Relaxed point defects in HfSi5N8 (Cmc21)

Each is one defect in a periodic cell, named by the atoms that it adds and removes. Nearby atoms may have rearranged, and its site needn't be the most stable one. Unless it was free, the lattice is the bulk crystal's, which may come from another functional.

Hf in place of one N atom (Hf9N63Si40, charge +6, atomic moments summing to 0.7 μB), loosely relaxed in r2SCAN:
112
Lattice="5.922 0 7.7571 5.922 0 -7.7571 1.4805 13.5851 0" pbc="T T T"
Hf 5.955 0.175 -5.907
N 7.396 7.834 -5.824
Si 7.407 6.111 -5.693
N 5.906 12.284 -5.682
N 8.897 12.303 -5.589
N 5.917 5.591 -4.916
Si 4.477 2.302 -4.732
N 7.393 10.281 -4.396
Si 4.43 8.574 -4.254
Si 5.91 11.177 -4.33
Si 8.881 11.166 -4.264
Si 7.393 8.572 -4.235
N 5.839 1.426 -4.071
N 8.86 1.317 -3.859
N 4.43 3.727 -3.57
Si 5.957 4.762 -3.426
N 8.871 8.144 -3.402
N 5.903 8.157 -3.405
Si 7.327 2.02 -3.345
N 7.373 3.738 -3.335
Si 8.874 4.691 -3.333
N 5.912 12.214 -2.985
N 8.892 12.169 -2.888
Hf 4.084 2.223 -2.019
N 2.983 5.739 -1.985
N 5.876 5.737 -1.986
Hf 4.402 12.935 -1.974
Hf 7.408 13.05 -1.992
Hf 10.335 13.246 -1.991
N 8.858 5.723 -1.937
N 7.179 1.249 -1.77
N 1.925 1.361 -1.782
Si 2.949 7.528 -1.822
Si 5.911 7.518 -1.817
Si 8.871 7.482 -1.811
N 10.374 1.248 -1.564
N 7.386 7.97 -0.985
N 10.35 7.963 -0.987
N 4.428 7.917 -0.946
N 5.792 3.245 -0.559
N 8.815 3.248 -0.49
N 3.003 3.297 -0.461
Si 1.492 2.313 -0.354
Si 7.343 2.29 -0.402
Si 5.979 5.015 -0.448
Si 8.864 4.971 -0.368
Si 11.834 4.982 -0.366
Si 2.875 5.063 -0.421
Si 10.345 2.419 -0.272
N 4.437 12.154 -0.095
N 7.369 12.205 -0.106
N 1.482 12.273 -0.094
N 10.343 12.294 -0.088
N 10.35 5.349 0.478
N 1.475 5.419 0.476
N 7.368 5.389 0.469
Si 1.467 8.857 0.514
Si 4.429 8.853 0.536
Si 7.39 8.864 0.516
Si 10.349 8.869 0.496
N 2.946 9.821 0.544
N 8.873 9.844 0.525
N 11.833 9.832 0.496
Si 11.832 11.536 0.482
Si 8.854 11.555 0.531
Si 4.445 3.18 0.598
N 4.436 5.109 0.586
N 5.906 9.816 0.553
Si 2.956 11.533 0.556
Si 5.911 11.529 0.571
N 1.477 1.265 0.944
N 7.378 1.3 0.966
N 4.424 1.691 1.324
N 10.36 1.745 1.362
Hf 8.825 0.195 1.847
N 4.427 7.788 1.927
N 7.381 7.835 1.929
N 10.357 7.843 1.911
Hf 2.958 0.376 2.007
Hf 5.896 0.372 1.981
Si 7.366 6.112 2.046
Si 10.356 6.121 2.02
N 5.905 12.358 2.134
Si 4.43 6.079 2.15
N 8.844 12.315 2.153
N 8.863 5.609 2.826
N 2.947 5.544 2.9
N 5.914 5.546 2.899
N 10.346 10.284 3.349
N 4.446 10.28 3.38
N 7.366 10.29 3.373
Si 4.435 8.565 3.533
Si 7.378 8.577 3.52
Si 5.907 11.225 3.49
Si 8.854 11.166 3.461
N 8.997 1.479 3.712
N 5.951 1.3 3.923
Si 8.831 4.793 4.308
N 8.873 8.165 4.348
Si 7.456 2.039 4.366
N 4.437 3.714 4.448
N 7.42 3.753 4.406
Si 5.906 4.704 4.424
N 5.911 8.13 4.354
Si 4.434 2.004 4.556
N 8.829 12.162 4.84
N 5.915 12.262 4.86
Hf 7.384 13.218 5.745
N 5.927 5.725 5.823
Si 5.909 7.484 5.948
N 7.397 7.968 6.769
N 5.959 3.253 7.264

Hf in place of one N atom (Hf9N63Si40, charge -2, atomic moments summing to 0.7 μB), loosely relaxed in r2SCAN:
112
Lattice="5.922 0 7.7571 5.922 0 -7.7571 1.4805 13.5851 0" pbc="T T T"
Hf 5.901 0.227 -6.286
N 7.399 7.863 -5.678
N 5.932 12.244 -5.708
Si 7.414 6.133 -5.576
N 5.918 5.626 -4.779
N 5.912 1.673 -4.465
N 4.453 10.34 -4.285
N 7.4 10.347 -4.279
Si 5.926 11.319 -4.264
Si 8.884 11.294 -4.256
Si 4.451 8.648 -4.111
Si 7.402 8.655 -4.113
Si 4.457 2.078 -3.586
Si 7.387 2.105 -3.615
N 4.446 3.825 -3.315
N 7.403 3.83 -3.292
Si 8.884 4.744 -3.261
Si 5.925 4.751 -3.263
N 5.927 8.199 -3.274
N 8.887 8.213 -3.278
N 8.848 12.346 -2.945
N 5.92 12.387 -2.949
N 10.35 1.245 -2.088
N 4.438 1.347 -2.009
N 7.382 1.377 -2.039
Hf 4.43 13.264 -1.892
Hf 7.411 13.263 -1.911
Hf 10.366 13.251 -1.919
N 2.962 5.759 -1.834
N 5.916 5.761 -1.838
N 8.869 5.785 -1.848
Si 2.97 7.492 -1.695
Si 5.927 7.495 -1.7
Si 8.881 7.519 -1.708
N 4.451 7.963 -0.867
N 7.405 7.992 -0.88
N 10.363 7.961 -0.866
Si 7.375 2.333 -0.576
Si 1.462 2.324 -0.549
Si 4.426 2.306 -0.543
N 2.968 3.278 -0.497
N 5.879 3.282 -0.501
Si 10.436 1.188 -0.353
N 8.697 3.385 -0.253
Si 2.959 4.968 -0.254
Si 5.89 4.973 -0.259
Si 8.79 5.047 -0.275
Si 11.891 4.995 -0.255
N 11.951 3.333 -0.225
N 1.532 11.971 -0.192
N 4.464 12.013 -0.2
N 7.397 12.016 -0.21
N 10.328 11.963 -0.211
N 7.298 1.084 0.547
Si 2.999 11.452 0.526
Si 5.933 11.485 0.527
Si 8.867 11.462 0.518
Si 11.844 11.475 0.489
N 1.644 1.094 0.59
N 4.458 1.094 0.643
N 4.426 5.393 0.603
N 10.336 5.361 0.623
N 1.517 5.501 0.589
N 7.325 5.524 0.586
Si 1.489 8.841 0.637
Si 4.455 8.825 0.645
Si 7.399 8.834 0.649
Si 10.363 8.848 0.635
N 11.848 9.757 0.627
N 2.982 9.74 0.655
N 8.874 9.747 0.656
N 5.925 9.762 0.659
Hf 10.2 2.961 1.209
Hf 8.934 0.284 1.534
Hf 2.968 0.299 1.796
Hf 5.963 0.303 1.781
N 4.451 7.827 2.067
N 7.403 7.856 2.088
N 10.366 7.854 2.066
N 2.995 12.248 2.078
N 5.944 12.258 2.092
N 8.875 12.254 2.069
Si 4.435 6.096 2.18
Si 7.37 6.131 2.188
Si 10.353 6.135 2.188
N 2.96 5.637 3.003
N 5.908 5.629 3.009
N 8.868 5.624 2.983
N 8.913 1.73 3.278
N 2.964 1.623 3.408
N 5.929 1.62 3.412
N 4.443 10.324 3.463
N 7.42 10.333 3.482
Si 5.93 11.275 3.512
Si 8.898 11.302 3.496
Si 4.447 8.632 3.633
Si 7.414 8.644 3.653
Si 4.443 2.095 4.207
Si 7.422 2.113 4.156
N 4.437 3.816 4.491
N 7.397 3.833 4.473
Si 5.912 4.742 4.506
Si 8.879 4.748 4.5
N 5.926 8.201 4.486
N 8.897 8.196 4.487
N 8.94 12.351 4.809
N 5.915 12.265 4.86
N 7.429 1.378 5.729
Hf 7.405 13.251 5.839
N 5.92 5.765 5.929
Si 5.927 7.501 6.058
N 7.409 7.985 6.876

Si in place of one N atom (Hf8N63Si41, charge +1), loosely relaxed in r2SCAN:
112
Lattice="5.922 0 7.7571 5.922 0 -7.7571 1.4805 13.5851 0" pbc="T T T"
Hf 5.932 0.327 -5.931
N 7.408 7.856 -5.799
Si 7.427 6.124 -5.715
N 5.935 12.278 -5.694
N 5.932 5.53 -5.065
N 7.431 10.342 -4.39
Si 5.931 11.25 -4.312
Si 8.898 11.275 -4.305
Si 4.445 8.642 -4.242
Si 7.429 8.651 -4.228
N 5.932 1.315 -4.078
Si 5.886 4.503 -3.697
N 4.391 3.597 -3.603
N 7.4 3.685 -3.461
Si 4.424 1.895 -3.437
Si 7.406 1.956 -3.402
N 5.94 8.335 -3.395
Si 8.835 4.708 -3.335
N 8.882 8.199 -3.348
N 5.921 12.267 -2.969
N 8.902 12.285 -2.96
Si 5.333 5.727 -1.959
Hf 4.44 13.213 -2.011
Hf 7.408 13.202 -2.003
Hf 10.371 13.241 -1.996
N 3.378 5.722 -1.896
N 8.728 5.739 -1.904
N 4.45 1.267 -1.822
N 7.394 1.277 -1.807
N 10.37 1.303 -1.797
Si 8.852 7.502 -1.776
Si 3.002 7.591 -1.755
Si 5.898 7.828 -1.749
N 10.353 7.963 -0.96
N 7.413 8.085 -0.933
N 4.396 8.204 -0.912
N 2.992 3.248 -0.498
N 8.869 3.258 -0.485
Si 1.488 2.325 -0.424
Si 4.45 2.256 -0.417
Si 7.419 2.271 -0.404
Si 10.366 2.334 -0.416
N 5.934 3.156 -0.316
Si 8.839 4.956 -0.324
Si 11.855 4.973 -0.33
Si 3.025 4.924 -0.244
N 1.483 12.191 -0.182
N 4.444 12.163 -0.186
N 7.405 12.155 -0.191
N 10.367 12.174 -0.184
Si 5.899 4.824 -0.039
N 10.335 5.422 0.447
N 1.531 5.431 0.453
Si 10.364 8.881 0.528
N 11.846 9.82 0.514
Si 2.96 11.577 0.505
Si 5.927 11.578 0.513
Si 8.886 11.562 0.499
Si 11.847 11.551 0.483
N 7.412 5.373 0.607
Si 1.483 8.889 0.553
Si 4.425 8.948 0.65
Si 7.411 8.912 0.604
N 8.899 9.837 0.576
N 2.931 9.861 0.624
N 5.928 9.851 0.619
N 4.407 5.328 0.715
N 4.435 1.217 0.895
N 7.424 1.22 0.899
N 1.495 1.309 0.914
N 10.359 1.302 0.913
Hf 2.957 0.331 1.892
Hf 5.932 0.339 1.899
Hf 8.891 0.289 1.857
N 10.37 7.853 1.948
Si 10.357 6.12 2.017
N 4.441 7.871 2.022
N 7.409 7.863 2
Si 7.408 6.134 2.147
N 2.976 12.312 2.079
N 5.93 12.302 2.094
N 8.87 12.289 2.08
Si 4.426 6.143 2.208
N 8.91 5.64 2.926
N 5.933 5.642 2.98
N 2.922 5.657 2.974
N 4.452 10.332 3.406
N 7.405 10.32 3.415
N 10.352 10.334 3.369
Si 5.931 11.267 3.47
Si 8.879 11.263 3.458
Si 4.447 8.643 3.601
Si 7.405 8.628 3.579
N 8.845 1.293 3.698
N 2.982 1.379 3.701
N 5.918 1.449 3.686
Si 8.925 4.636 4.326
Si 4.439 2.038 4.383
Si 7.407 2.003 4.377
N 4.423 3.782 4.444
N 7.423 3.762 4.439
Si 5.925 4.713 4.443
N 5.93 8.199 4.422
N 8.9 8.176 4.395
N 5.931 12.297 4.802
N 8.87 12.283 4.798
N 5.978 5.747 5.849
Hf 7.404 13.247 5.763
N 7.407 1.29 5.96
Si 5.926 7.492 5.984
N 7.423 7.969 6.806
N 5.932 3.278 7.283

Si in place of one N atom (Hf8N63Si41, charge +3), loosely relaxed in r2SCAN:
112
Lattice="5.922 0 7.7571 5.922 0 -7.7571 1.4805 13.5851 0" pbc="T T T"
Hf 5.85 0.24 -5.98
N 7.415 7.824 -5.759
N 6.01 12.078 -5.721
N 8.841 12.319 -5.672
Si 7.412 6.081 -5.636
N 5.93 5.601 -4.819
N 4.438 10.274 -4.276
N 7.458 10.26 -4.26
Si 5.987 11.088 -4.26
Si 8.905 11.238 -4.298
N 5.914 1.447 -4.218
Si 4.441 8.54 -4.177
Si 7.429 8.541 -4.169
Si 7.404 2.05 -3.461
Si 4.49 2.131 -3.453
N 4.465 3.818 -3.289
N 7.404 3.764 -3.328
Si 8.887 4.727 -3.314
Si 5.944 4.756 -3.303
N 5.932 8.156 -3.338
N 8.911 8.173 -3.342
N 5.796 12.457 -3.179
N 8.873 12.304 -2.992
Hf 7.399 13.247 -2.091
Hf 10.361 13.22 -2.004
N 4.406 1.321 -1.918
N 7.351 1.272 -1.859
N 2.973 5.747 -1.869
N 5.937 5.749 -1.874
N 8.881 5.776 -1.917
N 10.392 1.289 -1.758
Si 8.892 7.507 -1.762
Hf 4.44 13.319 -1.79
Si 2.968 7.486 -1.742
Si 5.93 7.49 -1.741
N 4.448 7.997 -0.928
N 7.41 7.987 -0.931
N 10.364 7.967 -0.929
N 8.839 3.356 -0.672
Si 1.489 2.339 -0.495
Si 4.444 2.345 -0.491
Si 7.408 2.371 -0.519
Si 10.342 2.512 -0.526
N 2.965 3.261 -0.464
N 5.92 3.263 -0.487
Si 2.969 4.98 -0.295
Si 5.922 4.985 -0.299
Si 8.866 5.047 -0.343
Si 11.86 5.011 -0.308
N 10.377 12.066 -0.282
N 7.417 12.189 -0.244
N 4.446 12.121 -0.148
Si 8.904 11.501 0.421
Si 11.838 11.464 0.401
N 1.488 5.398 0.54
N 4.447 5.396 0.543
N 7.404 5.397 0.544
N 10.357 5.369 0.535
Si 2.939 11.526 0.502
Si 5.958 11.538 0.514
Si 1.486 8.826 0.576
Si 7.41 8.845 0.579
Si 10.365 8.83 0.568
Si 4.45 8.869 0.578
N 2.949 9.82 0.588
N 5.942 9.827 0.59
N 8.888 9.793 0.576
N 11.853 9.765 0.553
N 1.409 1.166 0.742
N 4.485 1.189 0.759
N 7.686 1.417 0.927
Si 9.297 1.658 1.538
Hf 2.968 0.337 1.821
Hf 6.027 0.372 1.753
N 7.404 7.838 2.001
N 10.367 7.821 1.989
N 4.446 7.85 1.991
N 8.846 12.178 2.048
Si 4.444 6.105 2.119
Si 7.404 6.094 2.125
Si 10.369 6.078 2.117
N 5.969 12.337 2.077
N 2.97 5.597 2.939
N 5.919 5.616 2.943
N 8.889 5.598 2.94
Hf 10.44 13.155 2.864
N 8.923 1.726 3.401
N 4.456 10.326 3.388
Si 5.919 11.266 3.449
N 7.371 10.288 3.485
Si 8.831 11.145 3.493
N 2.977 1.419 3.645
N 5.932 1.436 3.603
Si 4.453 8.603 3.571
Si 7.391 8.564 3.593
Si 4.449 2.049 4.337
Si 7.395 2.147 4.267
N 5.914 8.173 4.425
N 8.879 8.155 4.422
N 4.452 3.764 4.46
N 7.395 3.829 4.451
Si 5.913 4.762 4.451
Si 8.893 4.765 4.459
N 9.017 12.464 4.623
N 5.946 12.331 4.766
Hf 7.419 13.277 5.667
N 7.478 1.341 5.818
N 5.92 5.758 5.875
Si 5.923 7.496 6.007
N 7.411 7.973 6.826
N 5.946 3.293 7.251
N 7.396 12.194 7.519

Si in place of one N atom (Hf8N63Si41, charge +5), loosely relaxed in r2SCAN:
112
Lattice="5.922 0 7.7571 5.922 0 -7.7571 1.4805 13.5851 0" pbc="T T T"
Hf 5.86 0.301 -6.054
N 5.911 12.201 -5.803
N 7.424 7.816 -5.678
N 8.795 12.328 -5.747
Si 7.44 6.08 -5.542
N 5.964 5.611 -4.721
Si 8.88 11.246 -4.36
N 5.936 1.506 -4.302
N 4.435 10.299 -4.298
N 7.413 10.298 -4.291
Si 5.951 11.162 -4.341
Si 4.438 8.572 -4.101
Si 7.403 8.569 -4.097
Si 7.416 2.064 -3.53
Si 4.5 2.173 -3.546
N 5.919 8.183 -3.25
N 8.884 8.173 -3.254
N 5.771 12.547 -3.277
N 4.48 3.836 -3.243
N 7.421 3.759 -3.217
Si 8.857 4.745 -3.202
Si 2.996 4.785 -3.218
Si 5.955 4.764 -3.216
N 8.87 12.355 -3.084
Hf 7.382 13.243 -2.158
Hf 10.363 13.175 -2.051
N 4.407 1.343 -2.021
N 10.409 1.268 -1.964
N 7.403 1.267 -1.926
N 5.955 5.735 -1.787
N 8.901 5.704 -1.765
N 2.978 5.754 -1.794
Hf 4.447 13.35 -1.839
Si 2.96 7.498 -1.671
Si 5.918 7.483 -1.667
Si 8.882 7.488 -1.669
Si 10.457 2.814 -1.283
N 4.439 7.966 -0.852
N 7.401 7.933 -0.845
N 10.356 7.949 -0.848
Si 1.503 2.337 -0.583
Si 4.45 2.333 -0.57
Si 7.391 2.271 -0.538
N 5.957 3.221 -0.469
N 2.981 3.251 -0.484
N 10.349 11.984 -0.381
N 8.995 3.186 -0.298
N 7.398 12.139 -0.321
Si 2.998 4.967 -0.231
Si 5.947 4.952 -0.225
Si 8.911 5.031 -0.162
Si 11.907 5.027 -0.207
N 4.423 12.079 -0.228
Si 8.884 11.443 0.349
Si 11.811 11.448 0.349
Si 2.916 11.491 0.44
Si 5.934 11.485 0.443
N 1.399 1.119 0.609
N 4.467 1.098 0.604
N 4.476 5.344 0.63
N 1.53 5.363 0.642
Si 4.437 8.84 0.644
Si 7.396 8.809 0.648
Si 10.358 8.819 0.646
N 2.945 9.799 0.639
N 5.931 9.789 0.628
N 8.869 9.758 0.625
N 11.844 9.765 0.631
N 7.425 5.317 0.663
N 10.409 5.36 0.654
Si 1.48 8.818 0.653
N 7.701 1.3 0.896
Si 9.229 1.984 1.334
Hf 5.981 0.29 1.641
Hf 2.95 0.29 1.696
N 8.84 12.161 1.964
N 5.943 12.309 2.003
N 4.437 7.824 2.063
N 7.388 7.808 2.076
N 10.371 7.827 2.076
Si 4.459 6.089 2.194
Si 7.413 6.077 2.224
Si 10.402 6.1 2.224
Hf 10.32 13.289 2.768
N 3.008 5.56 3.047
N 5.91 5.577 3.042
N 8.91 5.605 3.02
N 8.922 1.857 3.244
N 5.955 1.531 3.395
N 4.428 10.324 3.387
Si 8.829 11.143 3.421
Si 5.903 11.25 3.395
N 2.956 1.493 3.453
N 7.364 10.292 3.468
Si 4.431 8.602 3.637
Si 7.384 8.572 3.655
Si 4.453 1.95 4.126
Si 7.388 2.193 4.172
N 7.414 3.85 4.511
N 5.902 8.196 4.497
N 8.872 8.188 4.498
N 9.029 12.533 4.485
Si 5.971 4.805 4.569
N 5.955 12.368 4.671
N 4.446 3.672 4.789
Hf 7.439 13.237 5.622
N 7.459 1.355 5.709
N 5.928 5.778 5.974
Si 5.917 7.526 6.083
N 7.401 7.966 6.904
N 5.971 3.312 7.203
N 7.373 12.134 7.44

Si in place of one N atom (Hf8N63Si41, charge -1), loosely relaxed in r2SCAN:
112
Lattice="5.922 0 7.7571 5.922 0 -7.7571 1.4805 13.5851 0" pbc="T T T"
Hf 5.918 0.424 -5.78
N 7.399 7.847 -5.792
Si 7.401 6.101 -5.663
N 5.915 12.327 -5.688
N 5.919 5.601 -4.836
N 7.395 10.318 -4.373
Si 5.919 11.273 -4.318
Si 8.882 11.257 -4.304
Si 4.441 8.609 -4.211
Si 7.396 8.619 -4.212
N 8.898 1.396 -4.027
N 5.995 1.265 -3.877
Si 4.45 1.97 -3.389
N 5.921 8.173 -3.368
N 8.88 8.198 -3.376
Si 7.44 2.004 -3.31
N 4.445 3.727 -3.297
N 7.4 3.743 -3.345
Si 5.921 4.692 -3.336
Si 8.881 4.709 -3.337
N 5.921 12.288 -2.973
N 8.894 12.26 -2.953
Hf 7.411 13.249 -2.02
Hf 10.365 13.217 -1.992
Hf 4.437 13.253 -2.017
N 2.963 5.735 -1.917
N 5.923 5.733 -1.916
N 8.883 5.779 -1.944
N 4.449 1.276 -1.76
N 10.368 1.273 -1.758
Si 2.959 7.482 -1.787
Si 5.921 7.479 -1.787
Si 8.883 7.513 -1.797
N 7.446 1.267 -1.738
N 4.439 7.979 -0.961
N 7.4 7.989 -0.963
N 10.363 8.007 -0.968
N 8.839 3.338 -0.677
Si 10.375 2.429 -0.48
N 2.971 3.275 -0.476
N 5.923 3.272 -0.472
Si 4.446 2.322 -0.399
Si 7.419 2.345 -0.404
Si 1.474 2.353 -0.409
Si 8.875 5.009 -0.369
Si 11.86 5.013 -0.37
Si 2.967 4.973 -0.329
Si 5.924 4.97 -0.328
N 4.434 12.178 -0.186
N 7.401 12.175 -0.189
N 10.363 12.154 -0.201
N 1.484 5.424 0.506
N 4.446 5.416 0.511
N 7.408 5.421 0.506
N 10.367 5.432 0.479
Si 1.479 8.881 0.546
Si 4.439 8.878 0.541
Si 7.4 8.879 0.544
Si 10.363 8.882 0.547
N 2.959 9.831 0.547
N 5.919 9.83 0.544
N 8.88 9.828 0.548
Si 2.955 11.574 0.503
Si 5.918 11.572 0.494
Si 8.88 11.57 0.499
Si 11.839 11.577 0.506
N 11.844 9.834 0.557
N 1.475 1.339 0.938
N 4.435 1.304 0.945
N 7.399 1.322 0.935
Si 10.328 2.412 1.697
Hf 2.934 0.355 1.885
Hf 5.939 0.353 1.88
Hf 8.864 0.407 2.016
N 4.44 7.846 1.961
N 7.404 7.844 1.962
N 10.364 7.842 1.962
Si 4.444 6.101 2.094
Si 7.409 6.099 2.093
Si 10.366 6.094 2.084
N 2.962 12.293 2.084
N 5.917 12.3 2.072
N 8.868 12.283 2.081
N 2.961 5.603 2.915
N 5.927 5.603 2.914
N 8.891 5.602 2.922
N 4.442 10.315 3.381
N 7.399 10.309 3.388
N 10.365 10.311 3.385
Si 5.921 11.262 3.443
Si 4.44 8.619 3.539
Si 7.402 8.612 3.544
Si 8.88 11.252 3.452
N 5.914 1.396 3.731
N 8.82 1.272 3.894
Si 4.445 2.017 4.401
N 7.409 3.746 4.412
N 4.443 3.758 4.417
Si 5.928 4.711 4.421
Si 8.889 4.692 4.421
N 5.919 8.191 4.38
N 8.881 8.175 4.388
Si 7.369 2.009 4.451
N 5.924 12.283 4.783
N 8.88 12.264 4.798
N 5.925 5.78 5.813
Hf 7.406 13.217 5.759
N 7.365 1.268 6.022
Si 5.919 7.513 5.961
N 7.401 7.993 6.794
N 5.98 3.344 7.074
N 7.394 12.166 7.561

Si in place of one N atom (Hf8N63Si41, charge -3), loosely relaxed in r2SCAN:
112
Lattice="5.922 0 7.7571 5.922 0 -7.7571 1.4805 13.5851 0" pbc="T T T"
Hf 5.933 0.331 -5.895
N 7.389 7.836 -5.77
N 5.922 12.249 -5.815
Si 7.383 6.104 -5.638
N 5.912 5.583 -4.813
N 7.404 10.31 -4.41
Si 5.921 11.26 -4.424
Si 8.89 11.276 -4.37
Si 4.441 8.616 -4.22
Si 7.404 8.627 -4.206
N 5.923 1.424 -4.112
N 8.789 1.264 -4.025
Si 7.39 2.004 -3.4
N 5.92 8.189 -3.366
N 8.88 8.18 -3.356
Si 4.44 1.925 -3.303
N 4.441 3.725 -3.278
N 7.404 3.756 -3.33
Si 5.912 4.681 -3.309
Si 8.89 4.694 -3.325
N 5.92 12.359 -3.169
N 8.913 12.267 -3.03
Hf 4.454 13.264 -2.14
Hf 7.386 13.268 -2.14
Hf 10.372 13.316 -2.117
N 10.364 1.298 -1.904
N 8.885 5.736 -1.911
N 2.952 5.754 -1.912
N 5.929 5.758 -1.911
N 1.573 1.342 -1.804
N 7.309 1.343 -1.803
Si 2.96 7.498 -1.792
Si 5.922 7.503 -1.788
Si 8.881 7.475 -1.781
N 4.438 7.981 -0.961
N 7.402 7.981 -0.962
N 10.365 7.952 -0.958
Si 10.363 2.279 -0.515
N 8.873 3.274 -0.501
Si 1.524 2.346 -0.412
Si 7.359 2.347 -0.411
Si 4.44 0.685 -0.343
N 2.948 3.384 -0.296
N 5.935 3.385 -0.296
Si 8.892 4.96 -0.325
Si 11.836 4.959 -0.325
Si 2.933 5.058 -0.305
Si 5.95 5.06 -0.305
N 4.405 11.956 -0.348
N 7.438 11.957 -0.348
N 10.361 12.114 -0.319
Si 4.442 2.682 0.393
Si 2.944 11.513 0.396
Si 5.922 11.54 0.398
Si 8.899 11.511 0.395
Si 11.843 11.549 0.366
N 10.364 5.398 0.523
N 1.439 5.488 0.517
N 4.441 5.479 0.525
N 7.444 5.49 0.516
Si 10.372 8.843 0.548
N 11.841 9.792 0.521
Si 1.469 8.851 0.551
Si 4.437 8.869 0.557
Si 7.406 8.866 0.554
N 2.937 9.77 0.561
N 5.922 9.779 0.557
N 8.907 9.767 0.558
N 1.42 1.325 0.905
N 7.461 1.325 0.904
N 10.363 1.26 0.85
Hf 2.984 0.361 1.74
Hf 5.897 0.359 1.739
Hf 8.87 0.329 1.862
N 4.442 2.144 2.018
N 4.436 7.842 1.988
N 7.408 7.838 1.986
N 10.374 7.813 1.972
N 5.921 12.243 2
N 2.956 12.266 1.979
N 8.887 12.264 1.978
Si 4.44 6.114 2.126
Si 7.42 6.108 2.116
Si 10.365 6.076 2.107
N 2.949 5.604 2.928
N 5.932 5.604 2.926
N 8.893 5.587 2.942
N 10.363 10.302 3.336
N 4.44 10.304 3.359
N 7.4 10.303 3.357
Si 5.921 11.264 3.395
Si 8.875 11.27 3.384
N 8.882 1.424 3.644
Si 4.439 8.625 3.556
Si 7.399 8.624 3.55
N 6.015 1.262 3.732
Si 4.441 2.068 3.851
Si 7.414 2.003 4.356
N 4.441 3.769 4.406
N 7.4 3.754 4.423
Si 5.913 4.693 4.43
Si 8.892 4.68 4.445
N 5.92 8.179 4.399
N 8.885 8.182 4.387
N 5.921 12.294 4.718
N 8.851 12.261 4.725
Hf 7.394 13.313 5.637
N 5.919 5.733 5.845
Si 5.922 7.47 5.972
N 7.401 7.972 6.791
N 5.932 3.273 7.255
N 7.403 12.113 7.438

Si in place of one N atom (Hf8N63Si41, charge +2, atomic moments summing to 0.5 μB), loosely relaxed in r2SCAN:
112
Lattice="5.922 0 7.7571 5.922 0 -7.7571 1.4805 13.5851 0" pbc="T T T"
Hf 5.755 0.36 -6.033
N 7.411 7.829 -5.763
N 5.99 12.119 -5.759
N 8.815 12.336 -5.705
Si 7.417 6.085 -5.641
N 5.938 5.601 -4.815
N 4.435 10.28 -4.304
N 7.439 10.274 -4.285
Si 5.974 11.124 -4.306
Si 8.89 11.26 -4.338
Si 4.437 8.552 -4.184
Si 7.416 8.556 -4.173
N 5.92 1.419 -4.132
Si 7.403 2.039 -3.415
Si 4.481 2.113 -3.406
N 4.468 3.81 -3.279
N 7.408 3.76 -3.316
Si 5.946 4.745 -3.302
Si 8.892 4.719 -3.319
N 5.923 8.156 -3.339
N 8.897 8.17 -3.342
N 5.787 12.473 -3.217
N 8.883 12.313 -3.022
Hf 7.396 13.257 -2.137
Hf 10.367 13.221 -2.019
N 4.417 1.312 -1.86
N 2.976 5.749 -1.873
N 5.941 5.738 -1.871
N 8.89 5.75 -1.908
N 7.372 1.261 -1.807
N 10.397 1.277 -1.826
Si 8.885 7.486 -1.763
Hf 4.44 13.32 -1.827
Si 2.962 7.488 -1.75
Si 5.922 7.48 -1.745
N 4.442 7.993 -0.932
N 7.403 7.972 -0.935
N 10.359 7.965 -0.936
N 8.902 3.298 -0.613
Si 1.504 2.347 -0.461
Si 10.409 2.377 -0.481
N 2.988 3.268 -0.466
Si 4.462 2.337 -0.446
Si 7.455 2.337 -0.446
N 5.956 3.242 -0.448
Si 2.984 4.98 -0.299
Si 5.947 4.966 -0.294
Si 8.901 4.998 -0.334
Si 11.867 4.996 -0.315
N 10.363 12.055 -0.309
N 7.403 12.184 -0.282
N 4.436 12.123 -0.182
Si 8.888 11.502 0.393
Si 11.833 11.479 0.378
N 1.499 5.399 0.535
N 4.466 5.395 0.54
N 7.431 5.381 0.542
N 10.379 5.38 0.532
N 11.846 9.772 0.548
Si 2.927 11.545 0.486
Si 5.948 11.548 0.488
Si 1.482 8.836 0.569
Si 7.403 8.843 0.569
Si 10.359 8.834 0.561
Si 4.442 8.875 0.571
N 2.945 9.826 0.578
N 5.936 9.828 0.575
N 8.878 9.789 0.558
N 1.432 1.232 0.809
N 4.478 1.214 0.825
N 7.735 1.414 1.029
Si 9.361 1.809 1.654
Hf 6.028 0.383 1.774
Hf 2.934 0.337 1.857
N 4.441 7.85 1.985
N 7.402 7.832 1.992
N 10.365 7.822 1.986
N 8.824 12.167 2.013
Si 4.453 6.104 2.115
Si 7.417 6.087 2.118
Si 10.378 6.076 2.114
N 5.96 12.33 2.054
Hf 10.408 13.212 2.8
N 2.974 5.601 2.938
N 5.931 5.617 2.939
N 8.899 5.597 2.943
N 4.438 10.326 3.362
Si 5.909 11.261 3.422
N 8.89 1.674 3.547
N 7.367 10.285 3.464
Si 8.827 11.156 3.458
N 5.938 1.435 3.617
Si 4.439 8.609 3.565
Si 7.385 8.567 3.582
N 2.963 1.424 3.662
Si 4.446 2.049 4.327
Si 7.383 2.128 4.33
N 4.455 3.767 4.435
Si 5.917 4.757 4.447
N 5.905 8.176 4.417
N 8.874 8.159 4.415
N 7.395 3.822 4.459
Si 8.896 4.753 4.46
N 9.004 12.472 4.584
N 5.935 12.316 4.739
Hf 7.406 13.267 5.644
N 7.451 1.323 5.878
N 5.922 5.758 5.869
Si 5.917 7.494 6
N 7.405 7.975 6.819
N 5.962 3.288 7.235
N 7.392 12.177 7.477
